Relaxed structures from a DFT study of Re on Ru's site at the basal ⟨a⟩ edge dislocation in Ru (P63/mmc)

They can include metastable forms and reference structures, such as a clean host or a free molecule. Learned potentials proposed many of the starting structures, and made any amorphous part.

The defect in the dipole's cell (ReRu743), relaxed in PBEsol with the first 500 atoms held:
744
Lattice="41.8698 0 0 0.0729 25.5336 2.3305 0 0 9.3219" pbc="T T T"
Ru 9.901 5.577 0.554
Ru 4.471 1.298 0.74
Ru 15.733 1.311 0.733
Ru 7.262 1.406 0.698
Ru 10.095 1.443 0.69
Ru 12.938 1.419 0.696
Ru 4.173 5.471 0.749
Ru 16.022 5.474 0.738
Ru 7.103 5.578 0.681
Ru 13.245 5.621 0.669
Ru 26.88 0.746 0.822
Ru 29.653 0.678 0.839
Ru 32.44 0.684 0.839
Ru 35.215 0.752 0.82
Ru 24.102 0.865 0.804
Ru 37.989 0.869 0.803
Ru 21.319 1.009 0.784
Ru 40.768 1.008 0.784
Ru 1.676 1.15 0.764
Ru 18.534 1.159 0.763
Ru 29.698 4.915 0.788
Ru 32.416 4.92 0.789
Ru 26.981 4.971 0.786
Ru 35.134 4.976 0.785
Ru 24.264 5.072 0.781
Ru 37.849 5.077 0.781
Ru 21.541 5.201 0.775
Ru 40.57 5.202 0.775
Ru 1.43 5.335 0.768
Ru 18.815 5.339 0.767
Ru 8.628 3.496 1.405
Ru 11.547 3.532 1.365
Ru 0.19 3.17 1.537
Ru 20.036 3.173 1.536
Ru 2.963 3.311 1.514
Ru 17.249 3.324 1.504
Ru 5.788 3.47 1.456
Ru 14.428 3.473 1.461
Ru 36.436 7.144 1.549
Ru 38.963 11.541 1.546
Ru 28.304 2.821 1.577
Ru 31.051 2.791 1.58
Ru 33.801 2.825 1.576
Ru 25.554 2.906 1.566
Ru 36.548 2.911 1.566
Ru 22.799 3.031 1.552
Ru 39.3 3.033 1.553
Ru 39.115 7.257 1.551
Ru 20.35 7.39 1.56
Ru 41.782 7.389 1.557
Ru 2.553 7.53 1.575
Ru 17.712 7.539 1.58
Ru 5.15 7.698 1.622
Ru 15.136 7.723 1.636
Ru 41.578 11.687 1.561
Ru 2.316 11.837 1.58
Ru 17.971 11.848 1.583
Ru 4.92 11.984 1.602
Ru 15.368 11.998 1.605
Ru 7.533 12.089 1.621
Ru 10.146 12.115 1.636
Ru 12.755 12.094 1.623
Ru 41.43 16 1.55
Ru 2.19 16.139 1.56
Ru 4.835 16.262 1.568
Ru 7.493 16.35 1.574
Ru 15.468 16.273 1.569
Ru 10.153 16.38 1.577
Ru 12.812 16.356 1.575
Ru 7.663 7.888 1.708
Ru 12.62 7.874 1.74
Ru 10.159 7.818 1.769
Ru 11.422 5.6 2.842
Ru 8.68 5.588 2.918
Ru 8.665 1.425 3.028
Ru 11.523 1.447 3.008
Ru 14.332 1.374 3.049
Ru 5.598 5.536 3.048
Ru 25.491 0.802 3.143
Ru 36.601 0.806 3.144
Ru 22.711 0.936 3.125
Ru 39.378 0.937 3.123
Ru 0.287 1.079 3.105
Ru 19.927 1.083 3.104
Ru 3.072 1.224 3.084
Ru 17.135 1.235 3.081
Ru 5.876 1.366 3.051
Ru 31.057 4.91 3.119
Ru 33.775 4.941 3.117
Ru 25.622 5.018 3.114
Ru 36.492 5.023 3.114
Ru 22.904 5.135 3.109
Ru 39.209 5.138 3.109
Ru 0.062 5.268 3.103
Ru 20.179 5.269 3.102
Ru 2.804 5.402 3.094
Ru 17.424 5.408 3.087
Ru 14.637 5.551 3.055
Ru 39.031 9.393 3.096
Ru 41.662 9.532 3.106
Ru 2.405 9.682 3.123
Ru 17.877 9.694 3.126
Ru 41.514 13.845 3.095
Ru 2.259 13.991 3.11
Ru 4.883 14.128 3.126
Ru 15.413 14.139 3.127
Ru 7.516 14.218 3.138
Ru 12.781 14.225 3.141
Ru 10.149 14.255 3.145
Ru 41.309 18.143 3.099
Ru 2.106 18.274 3.105
Ru 18.208 18.285 3.106
Ru 4.784 18.389 3.108
Ru 15.529 18.399 3.109
Ru 7.47 18.469 3.11
Ru 10.157 18.503 3.111
Ru 12.845 18.476 3.11
Ru 38.25 22.219 3.148
Ru 41.029 22.362 3.119
Ru 1.918 22.499 3.104
Ru 18.419 22.509 3.104
Ru 4.67 22.621 3.091
Ru 15.664 22.633 3.09
Ru 7.418 22.709 3.08
Ru 10.166 22.745 3.076
Ru 12.916 22.717 3.08
Ru 28.269 0.706 3.165
Ru 31.045 0.668 3.172
Ru 33.83 0.711 3.159
Ru 4.992 9.849 3.151
Ru 15.295 9.866 3.158
Ru 7.577 9.971 3.202
Ru 10.145 9.992 3.228
Ru 12.716 9.982 3.209
Ru 10.095 3.496 3.707
Ru 12.965 3.523 3.729
Ru 4.374 3.387 3.818
Ru 15.847 3.402 3.819
Ru 7.219 3.535 3.766
Ru 6.004 24.78 3.836
Ru 14.339 24.794 3.835
Ru 8.776 24.852 3.818
Ru 11.563 24.857 3.816
Ru 29.679 2.797 3.911
Ru 32.426 2.8 3.909
Ru 26.929 2.857 3.902
Ru 35.174 2.863 3.902
Ru 24.178 2.965 3.89
Ru 37.924 2.969 3.89
Ru 21.42 3.101 3.875
Ru 40.679 3.101 3.876
Ru 1.574 3.241 3.858
Ru 18.645 3.248 3.851
Ru 35.094 7.098 3.878
Ru 37.776 7.198 3.88
Ru 21.679 7.32 3.885
Ru 40.451 7.322 3.884
Ru 1.236 7.458 3.894
Ru 19.028 7.463 3.896
Ru 3.858 7.61 3.922
Ru 16.419 7.627 3.931
Ru 40.271 11.614 3.884
Ru 1.012 11.762 3.901
Ru 3.618 11.914 3.922
Ru 16.671 11.926 3.925
Ru 6.225 12.043 3.942
Ru 14.065 12.057 3.946
Ru 40.121 15.926 3.873
Ru 0.873 16.07 3.886
Ru 3.511 16.205 3.895
Ru 16.792 16.215 3.895
Ru 6.163 16.311 3.901
Ru 14.141 16.321 3.902
Ru 8.823 16.374 3.906
Ru 11.482 16.376 3.906
Ru 39.795 20.197 3.889
Ru 0.649 20.329 3.881
Ru 3.369 20.455 3.876
Ru 16.955 20.466 3.876
Ru 6.086 20.557 3.871
Ru 8.803 20.618 3.868
Ru 11.521 20.618 3.868
Ru 14.239 20.567 3.871
Ru 36.747 24.236 3.919
Ru 39.541 24.381 3.892
Ru 0.451 24.524 3.873
Ru 19.899 24.53 3.872
Ru 3.228 24.663 3.855
Ru 17.116 24.674 3.852
Ru 6.408 7.809 3.983
Ru 13.884 7.835 4.021
Ru 8.841 12.116 3.961
Ru 11.449 12.112 3.962
Ru 8.9 7.882 4.086
Ru 11.399 7.853 4.086
Ru 10.269 5.571 5.209
Ru 13.051 5.58 5.301
Ru 21.319 1.009 5.445
Ru 40.768 1.008 5.445
Ru 1.677 1.151 5.426
Ru 18.533 1.158 5.423
Ru 4.471 1.296 5.399
Ru 15.732 1.314 5.398
Ru 7.263 1.408 5.362
Ru 10.099 1.441 5.35
Ru 12.938 1.415 5.354
Ru 29.699 4.918 5.45
Ru 32.417 4.917 5.449
Ru 26.981 4.971 5.446
Ru 35.133 4.976 5.447
Ru 24.264 5.072 5.442
Ru 37.85 5.078 5.442
Ru 21.542 5.2 5.436
Ru 40.57 5.203 5.437
Ru 1.424 5.335 5.429
Ru 18.805 5.34 5.428
Ru 4.2 5.466 5.408
Ru 16.055 5.485 5.403
Ru 6.974 5.611 5.356
Ru 37.711 9.328 5.423
Ru 40.349 9.462 5.431
Ru 1.101 9.605 5.444
Ru 19.177 9.613 5.447
Ru 40.21 13.77 5.416
Ru 0.951 13.918 5.433
Ru 3.57 14.062 5.449
Ru 39.986 18.074 5.423
Ru 0.77 18.21 5.434
Ru 3.444 18.335 5.437
Ru 16.87 18.346 5.438
Ru 6.126 18.435 5.439
Ru 14.188 18.442 5.44
Ru 8.813 18.493 5.441
Ru 11.502 18.498 5.441
Ru 0.54 22.431 5.442
Ru 19.799 22.439 5.442
Ru 3.295 22.563 5.428
Ru 17.041 22.574 5.428
Ru 6.044 22.671 5.416
Ru 8.793 22.734 5.408
Ru 11.54 22.739 5.406
Ru 14.29 22.681 5.415
Ru 26.879 0.745 5.482
Ru 29.655 0.68 5.501
Ru 32.442 0.682 5.499
Ru 35.215 0.753 5.481
Ru 24.102 0.865 5.465
Ru 37.99 0.869 5.463
Ru 3.703 9.761 5.466
Ru 16.585 9.782 5.469
Ru 6.28 9.925 5.505
Ru 14.003 9.938 5.516
Ru 16.725 14.076 5.45
Ru 6.198 14.183 5.463
Ru 8.833 14.246 5.474
Ru 14.098 14.19 5.466
Ru 11.465 14.251 5.474
Ru 39.644 22.291 5.46
Ru 8.864 9.995 5.552
Ru 11.425 9.997 5.553
Ru 8.654 3.524 6.037
Ru 5.778 3.46 6.131
Ru 11.563 3.492 6.06
Ru 14.411 3.491 6.104
Ru 10.173 24.868 6.145
Ru 28.303 2.821 6.237
Ru 31.052 2.791 6.241
Ru 33.8 2.825 6.238
Ru 25.555 2.905 6.227
Ru 36.549 2.911 6.227
Ru 22.8 3.03 6.213
Ru 39.301 3.033 6.214
Ru 0.189 3.17 6.199
Ru 20.034 3.174 6.195
Ru 2.968 3.313 6.171
Ru 17.253 3.323 6.17
Ru 36.436 7.144 6.209
Ru 39.115 7.258 6.212
Ru 20.35 7.39 6.219
Ru 41.782 7.389 6.219
Ru 2.556 7.528 6.234
Ru 17.717 7.541 6.242
Ru 38.963 11.541 6.207
Ru 41.578 11.687 6.222
Ru 2.316 11.837 6.241
Ru 17.971 11.849 6.244
Ru 41.43 15.999 6.211
Ru 2.19 16.139 6.221
Ru 4.835 16.262 6.229
Ru 7.493 16.349 6.235
Ru 15.468 16.273 6.23
Ru 10.152 16.38 6.238
Ru 12.812 16.356 6.235
Ru 38.414 20.13 6.224
Ru 41.158 20.264 6.215
Ru 2.01 20.394 6.209
Ru 18.316 20.404 6.209
Ru 4.727 20.509 6.204
Ru 15.597 20.52 6.204
Ru 7.445 20.594 6.2
Ru 10.162 20.626 6.198
Ru 12.879 20.6 6.2
Ru 38.146 24.308 6.234
Ru 21.291 24.456 6.213
Ru 40.931 24.453 6.213
Ru 1.84 24.595 6.194
Ru 18.507 24.604 6.193
Ru 4.617 24.726 6.174
Ru 15.727 24.736 6.174
Ru 7.388 24.823 6.159
Ru 12.949 24.831 6.153
Ru 5.148 7.696 6.282
Ru 15.139 7.734 6.302
Ru 4.92 11.984 6.263
Ru 15.369 11.998 6.266
Ru 7.533 12.088 6.28
Ru 10.145 12.115 6.297
Ru 12.755 12.094 6.286
Ru 35.341 24.166 6.268
Ru 10.139 7.82 6.431
Ru 7.669 7.877 6.381
Ru 12.633 7.89 6.387
Ru 8.727 5.606 7.514
Ru 11.46 5.591 7.553
Ru 3.073 1.223 7.745
Ru 17.135 1.237 7.741
Ru 5.872 1.363 7.715
Ru 8.673 1.441 7.674
Ru 11.529 1.432 7.689
Ru 14.325 1.382 7.705
Ru 5.578 5.539 7.727
Ru 14.614 5.551 7.693
Ru 7.418 22.709 7.742
Ru 10.167 22.744 7.737
Ru 12.915 22.716 7.74
Ru 28.265 0.705 7.822
Ru 31.051 0.667 7.833
Ru 33.826 0.711 7.824
Ru 25.493 0.8 7.807
Ru 36.601 0.808 7.803
Ru 22.712 0.935 7.785
Ru 39.378 0.937 7.785
Ru 0.286 1.079 7.766
Ru 19.926 1.083 7.765
Ru 31.057 4.91 7.78
Ru 33.775 4.941 7.779
Ru 25.622 5.018 7.775
Ru 36.492 5.023 7.775
Ru 22.904 5.135 7.77
Ru 39.209 5.138 7.77
Ru 0.06 5.268 7.764
Ru 20.178 5.269 7.763
Ru 2.807 5.401 7.752
Ru 17.427 5.41 7.752
Ru 39.031 9.393 7.757
Ru 41.662 9.532 7.768
Ru 2.405 9.682 7.783
Ru 17.878 9.694 7.788
Ru 4.992 9.846 7.812
Ru 15.296 9.871 7.82
Ru 41.515 13.844 7.756
Ru 2.259 13.991 7.771
Ru 4.883 14.127 7.786
Ru 15.413 14.14 7.789
Ru 7.516 14.219 7.8
Ru 12.781 14.225 7.801
Ru 10.149 14.255 7.806
Ru 41.309 18.143 7.761
Ru 2.105 18.275 7.767
Ru 18.207 18.285 7.767
Ru 4.785 18.389 7.769
Ru 15.53 18.399 7.77
Ru 7.469 18.47 7.771
Ru 10.158 18.503 7.772
Ru 12.845 18.476 7.771
Ru 38.255 22.221 7.804
Ru 41.028 22.362 7.781
Ru 1.919 22.499 7.765
Ru 18.419 22.508 7.765
Ru 4.671 22.622 7.751
Ru 15.664 22.633 7.752
Ru 7.572 9.978 7.861
Ru 10.147 9.992 7.889
Ru 12.711 9.979 7.872
Ru 7.233 3.523 8.403
Ru 10.09 3.501 8.373
Ru 12.978 3.547 8.415
Ru 21.419 3.101 8.536
Ru 40.678 3.101 8.538
Ru 1.576 3.241 8.517
Ru 18.647 3.249 8.515
Ru 4.365 3.387 8.488
Ru 15.836 3.402 8.469
Ru 35.094 7.1 8.539
Ru 37.776 7.197 8.541
Ru 21.679 7.32 8.545
Ru 40.451 7.322 8.545
Ru 40.271 11.614 8.545
Ru 40.12 15.926 8.534
Ru 0.873 16.071 8.547
Ru 39.789 20.197 8.549
Ru 0.649 20.33 8.542
Ru 3.37 20.455 8.537
Ru 16.956 20.466 8.537
Ru 6.086 20.557 8.532
Ru 8.803 20.615 8.529
Ru 11.521 20.622 8.529
Ru 14.238 20.566 8.532
Ru 0.45 24.524 8.534
Ru 19.899 24.531 8.533
Ru 3.229 24.663 8.515
Ru 17.116 24.675 8.513
Ru 6.003 24.781 8.498
Ru 8.778 24.85 8.479
Ru 14.338 24.793 8.495
Ru 11.565 24.858 8.479
Ru 29.678 2.797 8.571
Ru 32.425 2.8 8.572
Ru 26.929 2.857 8.563
Ru 35.175 2.863 8.563
Ru 24.178 2.964 8.551
Ru 37.923 2.969 8.551
Ru 1.237 7.458 8.554
Ru 19.03 7.463 8.559
Ru 3.858 7.607 8.583
Ru 16.42 7.631 8.595
Ru 1.012 11.762 8.562
Ru 3.618 11.912 8.583
Ru 16.671 11.928 8.587
Ru 6.224 12.047 8.604
Ru 8.841 12.112 8.62
Ru 11.449 12.118 8.625
Ru 14.064 12.053 8.607
Ru 3.511 16.204 8.556
Ru 16.792 16.216 8.557
Ru 6.163 16.312 8.562
Ru 14.141 16.32 8.564
Ru 8.823 16.373 8.567
Ru 11.483 16.377 8.567
Ru 36.747 24.234 8.578
Ru 39.541 24.382 8.554
Ru 6.411 7.811 8.66
Ru 13.888 7.837 8.66
Ru 8.905 7.877 8.739
Ru 11.405 7.865 8.753
Ru 37.71 9.328 10.084
Ru 40.349 9.461 10.092
Ru 1.102 9.605 10.105
Ru 19.177 9.613 10.107
Ru 3.701 9.763 10.126
Ru 16.581 9.779 10.133
Ru 40.21 13.77 10.077
Ru 0.951 13.918 10.094
Ru 3.57 14.063 10.11
Ru 16.725 14.075 10.112
Ru 6.198 14.181 10.124
Ru 8.833 14.248 10.134
Ru 11.465 14.249 10.136
Ru 14.098 14.192 10.126
Ru 39.985 18.074 10.086
Ru 0.77 18.21 10.094
Ru 3.444 18.335 10.098
Ru 16.87 18.346 10.099
Ru 6.126 18.434 10.101
Ru 14.188 18.444 10.101
Ru 8.813 18.495 10.102
Ru 11.502 18.497 10.102
Ru 39.642 22.291 10.123
Ru 0.54 22.431 10.102
Ru 19.8 22.439 10.104
Ru 3.295 22.563 10.089
Ru 17.041 22.575 10.089
Ru 6.044 22.671 10.077
Ru 8.793 22.735 10.068
Ru 11.541 22.739 10.069
Ru 14.289 22.68 10.076
Ru 6.283 9.923 10.167
Ru 14.004 9.938 10.177
Ru 8.863 10.001 10.21
Ru 11.424 9.991 10.218
Ru 4.617 24.724 10.837
Ru 15.725 24.739 10.833
Ru 7.392 24.823 10.816
Ru 12.953 24.833 10.817
Ru 10.167 24.869 10.807
Ru 38.411 20.131 10.888
Ru 41.159 20.264 10.876
Ru 2.01 20.394 10.87
Ru 18.316 20.404 10.87
Ru 4.728 20.509 10.865
Ru 15.597 20.52 10.865
Ru 7.445 20.593 10.861
Ru 10.162 20.626 10.859
Ru 12.88 20.6 10.861
Ru 35.346 24.169 10.926
Ru 38.145 24.309 10.896
Ru 21.292 24.456 10.874
Ru 40.932 24.453 10.874
Ru 1.84 24.595 10.855
Ru 18.506 24.604 10.854
Ru 31.082 15.545 1.432
Re 28.509 15.563 1.449
Ru 31.062 7.033 1.546
Ru 25.69 7.139 1.548
Ru 28.375 7.062 1.546
Ru 33.751 7.065 1.547
Ru 28.44 11.317 1.515
Ru 31.074 11.277 1.514
Ru 33.707 11.315 1.517
Ru 25.807 11.394 1.532
Ru 36.339 11.405 1.531
Ru 23.185 11.536 1.545
Ru 33.658 15.556 1.455
Ru 25.918 15.669 1.502
Ru 36.231 15.684 1.504
Ru 23.336 15.845 1.53
Ru 38.819 15.849 1.534
Ru 20.738 16.003 1.55
Ru 23.013 7.254 1.551
Ru 20.575 11.691 1.562
Ru 18.11 16.15 1.562
Ru 28.591 17.655 2.931
Ru 31.087 17.722 2.886
Ru 33.557 17.657 2.932
Ru 28.466 13.446 3.035
Ru 31.079 13.42 3.02
Ru 33.69 13.446 3.037
Ru 26.084 17.81 3.014
Ru 36.076 17.835 3.034
Ru 28.34 4.938 3.117
Ru 28.409 9.182 3.081
Ru 31.069 9.155 3.079
Ru 33.729 9.185 3.083
Ru 25.753 9.264 3.087
Ru 36.386 9.271 3.088
Ru 23.109 9.389 3.096
Ru 20.483 9.534 3.108
Ru 25.852 13.538 3.052
Ru 36.303 13.547 3.054
Ru 23.249 13.69 3.073
Ru 38.906 13.694 3.076
Ru 20.645 13.847 3.094
Ru 18.035 14.001 3.112
Ru 23.504 17.997 3.075
Ru 38.666 18.003 3.083
Ru 20.87 18.149 3.099
Ru 23.965 22.216 3.149
Ru 21.185 22.365 3.123
Ru 26.807 22.05 3.217
Ru 35.438 22.072 3.188
Ru 29.655 22.049 3.26
Ru 32.563 22.009 3.284
Ru 29.759 11.282 3.843
Ru 32.389 11.289 3.843
Ru 29.803 15.542 3.765
Ru 32.36 15.541 3.766
Ru 27.215 15.603 3.801
Ru 34.944 15.608 3.812
Ru 24.637 15.756 3.85
Ru 29.719 7.038 3.876
Ru 32.407 7.041 3.877
Ru 27.032 7.095 3.877
Ru 24.351 7.192 3.88
Ru 27.122 11.345 3.851
Ru 35.023 11.35 3.854
Ru 24.496 11.462 3.867
Ru 37.652 11.47 3.869
Ru 21.88 11.613 3.884
Ru 19.273 11.769 3.903
Ru 37.521 15.77 3.851
Ru 22.043 15.926 3.872
Ru 19.426 16.078 3.887
Ru 25.165 20.055 3.915
Ru 37.018 20.067 3.911
Ru 22.415 20.199 3.891
Ru 19.677 20.339 3.882
Ru 25.484 24.225 3.921
Ru 22.684 24.381 3.896
Ru 34.242 19.921 3.964
Ru 28.166 19.967 4.03
Ru 28.278 24.124 3.965
Ru 31.12 24.095 3.969
Ru 33.954 24.125 3.957
Ru 30.94 19.967 4.111
Ru 29.827 17.681 5.235
Ru 32.328 17.657 5.23
Ru 27.339 17.704 5.299
Ru 34.819 17.72 5.333
Ru 27.08 9.215 5.415
Ru 29.739 9.159 5.411
Ru 32.399 9.16 5.411
Ru 35.058 9.222 5.416
Ru 24.429 9.323 5.422
Ru 21.794 9.46 5.431
Ru 29.774 13.425 5.354
Ru 32.382 13.419 5.355
Ru 27.157 13.481 5.371
Ru 34.998 13.49 5.376
Ru 24.549 13.612 5.392
Ru 37.605 13.617 5.395
Ru 21.948 13.769 5.415
Ru 19.341 13.925 5.434
Ru 24.801 17.912 5.386
Ru 37.365 17.921 5.394
Ru 22.192 18.076 5.422
Ru 19.541 18.219 5.433
Ru 25.371 22.137 5.5
Ru 36.843 22.145 5.501
Ru 22.574 22.291 5.467
Ru 28.25 22.017 5.592
Ru 31.119 22.041 5.611
Ru 33.995 21.997 5.554
Ru 31.082 15.544 6.09
Ru 28.507 15.554 6.11
Ru 33.649 15.562 6.114
Ru 31.063 7.032 6.207
Ru 25.691 7.138 6.209
Ru 28.375 7.06 6.207
Ru 33.751 7.064 6.208
Ru 23.013 7.253 6.212
Ru 28.441 11.31 6.176
Ru 31.073 11.28 6.171
Ru 33.706 11.316 6.179
Ru 25.808 11.399 6.189
Ru 36.339 11.404 6.191
Ru 23.187 11.537 6.206
Ru 20.576 11.691 6.223
Ru 25.922 15.673 6.158
Ru 36.233 15.682 6.165
Ru 23.342 15.845 6.191
Ru 38.818 15.849 6.194
Ru 20.737 16.004 6.21
Ru 18.111 16.15 6.222
Ru 23.797 20.13 6.232
Ru 21.039 20.27 6.216
Ru 24.083 24.304 6.238
Ru 26.58 19.989 6.266
Ru 35.618 19.996 6.272
Ru 29.695 24.091 6.311
Ru 32.552 24.109 6.291
Ru 26.884 24.165 6.27
Ru 32.52 19.946 6.408
Ru 29.787 19.939 6.477
Ru 31.067 17.72 7.546
Ru 33.562 17.647 7.606
Ru 28.6 17.665 7.582
Ru 28.409 9.181 7.742
Ru 31.069 9.155 7.739
Ru 33.728 9.184 7.743
Ru 25.752 9.263 7.747
Ru 36.386 9.271 7.749
Ru 28.467 13.441 7.692
Ru 31.077 13.419 7.682
Ru 33.689 13.445 7.697
Ru 25.852 13.539 7.712
Ru 36.303 13.547 7.715
Ru 23.251 13.689 7.735
Ru 38.906 13.694 7.737
Ru 26.083 17.814 7.68
Ru 36.075 17.831 7.692
Ru 23.508 18.001 7.738
Ru 38.669 18.001 7.742
Ru 28.34 4.937 7.779
Ru 23.109 9.388 7.756
Ru 20.483 9.535 7.768
Ru 20.645 13.848 7.755
Ru 18.034 14.002 7.773
Ru 20.87 18.149 7.758
Ru 23.97 22.214 7.816
Ru 21.182 22.366 7.782
Ru 32.587 22.04 7.916
Ru 26.789 22.065 7.858
Ru 35.428 22.062 7.863
Ru 29.673 22.009 7.954
Ru 29.797 15.545 8.418
Ru 32.36 15.534 8.428
Ru 29.718 7.039 8.537
Ru 32.407 7.039 8.537
Ru 27.033 7.093 8.538
Ru 24.351 7.192 8.541
Ru 27.125 11.341 8.509
Ru 29.756 11.283 8.499
Ru 32.388 11.286 8.504
Ru 35.023 11.352 8.515
Ru 24.497 11.462 8.527
Ru 37.652 11.469 8.53
Ru 21.88 11.613 8.545
Ru 27.218 15.6 8.456
Ru 34.941 15.609 8.471
Ru 24.639 15.759 8.506
Ru 37.522 15.768 8.513
Ru 22.043 15.926 8.532
Ru 19.427 16.078 8.547
Ru 19.678 20.338 8.543
Ru 19.273 11.769 8.564
Ru 34.111 19.955 8.641
Ru 25.2 20.063 8.582
Ru 37.044 20.061 8.57
Ru 22.405 20.2 8.552
Ru 28.279 24.121 8.621
Ru 31.123 24.093 8.63
Ru 33.956 24.127 8.622
Ru 25.484 24.228 8.586
Ru 22.684 24.379 8.555
Ru 27.99 19.926 8.651
Ru 31.306 19.964 8.765
Ru 29.825 17.674 9.885
Ru 32.325 17.659 9.9
Ru 29.778 13.415 10.011
Ru 32.383 13.423 10.019
Ru 27.153 13.482 10.031
Ru 35 13.485 10.035
Ru 27.326 17.702 9.971
Ru 34.816 17.72 9.976
Ru 24.796 17.906 10.045
Ru 27.08 9.218 10.075
Ru 29.738 9.16 10.071
Ru 32.399 9.161 10.072
Ru 35.058 9.221 10.077
Ru 24.428 9.321 10.082
Ru 21.793 9.46 10.092
Ru 24.548 13.609 10.052
Ru 37.605 13.619 10.057
Ru 21.946 13.769 10.075
Ru 19.34 13.926 10.095
Ru 37.365 17.923 10.056
Ru 22.188 18.077 10.08
Ru 19.541 18.218 10.095
Ru 22.571 22.29 10.125
Ru 28.239 21.997 10.226
Ru 33.981 22.01 10.239
Ru 25.383 22.136 10.173
Ru 36.851 22.144 10.154
Ru 31.121 22.036 10.271
Ru 35.637 19.993 10.915
Ru 23.791 20.129 10.889
Ru 21.042 20.27 10.878
Ru 26.891 24.158 10.935
Ru 24.082 24.302 10.899
Ru 26.618 19.994 10.951
Ru 29.688 24.107 10.952
Ru 32.544 24.093 10.967
Ru 29.724 19.948 11.09
Ru 32.471 19.929 11.13
